Relaxed structures from a DFT study of Hf on Si's site next to a vacancy of Si in SiO2 (P3221)

They can include metastable forms, forms that only their symmetry keeps from distorting, and reference structures, such as a clean host or a free molecule. Many lattices were held, and may come from another functional. Learned potentials proposed many of the starting structures, and made any amorphous part.

A supercell with the defect (1 Hf, 96 O and 46 Si atoms), relaxed in r2SCAN:
143
Lattice="-12.2981 4.2602 0 -2.4596 -12.7805 0 7.3788 4.2602 10.8321" pbc="T T T"
Si -6.051 -1.932 0.003
Si -6.09 -10.485 0.053
Si -8.602 2.233 0.065
Si -3.464 -6.157 0.215
O -11.993 -6.113 0.579
O -7.073 -6.033 0.594
O -7.123 2.493 0.645
O -4.638 -10.22 0.706
O -9.578 -1.794 0.653
O -4.618 -1.646 0.669
O -12.035 2.482 0.693
O -9.521 -6.867 1.07
O -2.12 -5.874 1.073
O -12.02 -2.644 1.097
O -2.202 -2.421 1.12
O -2.174 -11.022 1.166
O -4.612 -6.72 1.212
O -7.065 -2.383 1.169
O -4.643 1.781 1.204
O -9.596 1.782 1.277
Si -10.969 -6.602 1.726
Si -3.622 -10.776 1.834
Si -6.101 -6.52 1.789
Si -8.54 -2.277 1.794
Si -3.648 -2.244 1.807
Si -6.122 1.983 1.803
Si -11.047 2.113 1.897
Si -1.013 -6.615 2.041
O -1.666 -8.067 2.411
O -11.502 -7.961 2.419
O -6.635 -7.91 2.418
O -8.915 -3.742 2.352
O -4.231 -3.618 2.426
O -6.692 0.592 2.386
O -1.702 0.593 2.406
O 0.624 -3.529 2.668
O -10.84 -5.489 2.877
O -6.117 -5.383 2.939
O -8.556 -1.166 2.993
O -3.539 -1.194 3.03
O 1.307 -1.037 3.044
O -6.052 3.08 2.986
O -3.546 -9.731 3.069
O -0.584 -5.864 3.39
Si -9.883 -4.351 3.5
Si -7.52 -8.581 3.594
Si -2.601 -8.543 3.635
Si -5.194 -4.229 3.584
Si -2.521 -0.096 3.612
Si -7.59 -0.003 3.591
Si -9.969 4.326 3.644
O 0.757 -3.519 4.106
O -10.785 -3.175 4.059
O -3.485 -7.312 4.196
O -6.132 -3.092 4.24
O -8.515 1.159 4.238
O -8.443 -7.485 4.32
O 1.438 1.249 4.264
O -3.385 0.979 4.43
O -1.437 -0.843 4.566
O -9.002 -4.961 4.7
O -0.588 -3.488 4.717
O -6.581 -0.561 4.717
O -4.056 3.531 4.665
O -4.29 -4.868 4.757
O -9.049 3.671 4.796
O -1.697 -9.082 4.867
Hf 0.857 -5.845 4.854
Si -8.53 -6.31 5.422
Si -3.71 -6.235 5.381
Si -6.184 -1.968 5.408
Si -3.547 2.222 5.447
Si -8.52 2.278 5.414
Si -0.99 -2.029 5.537
Si 1.329 2.32 5.474
O -9.73 -1.362 5.961
O -7.046 2.489 6.024
O -7.095 -6.034 6.088
O -4.718 -1.839 6.08
O -2.114 2.547 6.107
O 2.778 2.535 6.13
O -2.38 -5.827 6.175
O 0.325 -1.58 6.332
O 0.026 -6.642 6.399
O -4.693 -6.89 6.485
O -2.201 -2.539 6.46
O -7.287 -2.324 6.522
O 2.788 -2.466 6.597
O -4.587 1.804 6.608
O 0.335 1.762 6.622
O -7.077 6.014 6.597
Si -8.772 -1.968 7.107
Si -6.09 -6.59 7.215
Si -1.327 -6.45 7.224
Si -3.644 -2.309 7.184
Si -6.063 2.012 7.222
Si -1.129 1.986 7.256
Si 3.789 2.02 7.279
Si 1.396 -2.237 7.367
O -1.867 -7.837 7.844
O 3.035 -7.641 7.771
O 0.818 -3.672 7.844
O -1.656 0.567 7.817
O -4.109 -3.681 7.892
O -6.579 0.628 7.857
O 3.288 0.633 7.945
O -4.149 4.818 7.877
O -3.519 -1.173 8.325
O -5.962 -5.477 8.375
O -1.106 -5.403 8.438
O 3.694 -5.181 8.363
O -6.054 3.125 8.398
O 3.875 3.154 8.422
O -1.104 3.046 8.474
O 1.576 -1.239 8.615
Si 2.316 -8.412 8.99
Si -5.078 -4.304 9.029
Si -0.139 -4.26 9.021
Si -2.615 -0.014 8.987
Si -7.524 0.066 9.049
Si -5.101 4.248 9.052
Si -0.223 4.263 9.056
Si 2.444 0.008 9.175
O -1.059 -3.051 9.557
O -3.542 1.159 9.587
O -6.058 -3.193 9.656
O 1.438 1.134 9.749
O -6.007 5.434 9.663
O 1.355 -7.367 9.754
O 4.079 -2.972 9.843
O -1.2 5.328 9.777
O -6.594 -0.692 10.125
O 0.827 3.689 10.138
O 5.804 3.718 10.083
O -4.187 -4.911 10.234
O 0.76 -4.845 10.228
O -1.713 -0.608 10.191
O -4.197 3.619 10.237
O 3.424 -0.505 10.358
Si -6.096 -2.053 10.804
Si -1.149 -2 10.779
Si -3.649 2.21 10.817
Si 6.199 2.319 10.797
